Relaxed structures from a DFT study of the gas-phase ligand exchange MoOCl4 + SiH3N(CH3)2 → MoO(N(CH3)2)Cl3 + SiH3Cl

They can include metastable forms and fragments. Learned potentials proposed many of the starting structures.

The reactants' complex (2 C, 4 Cl, 9 H, 1 Mo, 1 N, 1 O and 1 Si atoms, singlet), relaxed in ωB97X-D3(BJ):
19
pbc="F F F"
Mo -2.022 -0.614 0.693
Cl -1.597 0.939 2.317
Cl -0.838 -2.115 1.972
Cl -1.827 -2.098 -1.036
Cl -2.63 1.041 -0.764
O -3.527 -1.026 1.167
C 0.569 1.603 0.128
H -0.268 2.212 -0.24
H 0.659 1.754 1.21
H 1.498 1.951 -0.356
N 0.333 0.17 -0.177
C 0.45 -0.002 -1.647
H 1.386 0.454 -2.014
H 0.45 -1.066 -1.908
H -0.397 0.482 -2.152
Si 1.655 -0.76 0.575
H 1.657 -0.525 2.033
H 2.918 -0.217 -0.001
H 1.533 -2.183 0.201
